Relaxed structures from a DFT study of gaseous CHBrI2; name: bromodiiodomethane

They can include metastable forms and fragments. An ion may have rearranged or come apart. Learned potentials proposed many of the starting structures.

The neutral form of CHBrI2 (1 Br, 1 C, 1 H and 2 I atoms, singlet), relaxed in ωB97X-D3(BJ):
5
pbc="F F F"
C 0.128 -0.047 -0.064
H 0.922 -0.631 -0.512
Br 0.745 1.763 0.04
I -0.235 -0.857 1.851
I -1.561 -0.228 -1.316

The cation of CHBrI2 (1 Br, 1 C, 1 H and 2 I atoms, charge +1, doublet), relaxed in ωB97X-D3(BJ):
5
pbc="F F F"
C 0.256 0.02 -0.107
H 1.013 -0.611 -0.558
Br 0.788 1.808 0.024
I -0.444 -0.881 1.679
I -1.613 -0.336 -1.039

The anion of CHBrI2 (1 Br, 1 C, 1 H and 2 I atoms, charge -1, doublet), relaxed in ωB97X-D3(BJ):
5
pbc="F F F"
C 0.205 -0.002 0.069
H 0.894 -0.651 -0.458
Br 0.957 1.759 0.145
I -0.176 -0.822 1.975
I -1.881 -0.283 -1.731
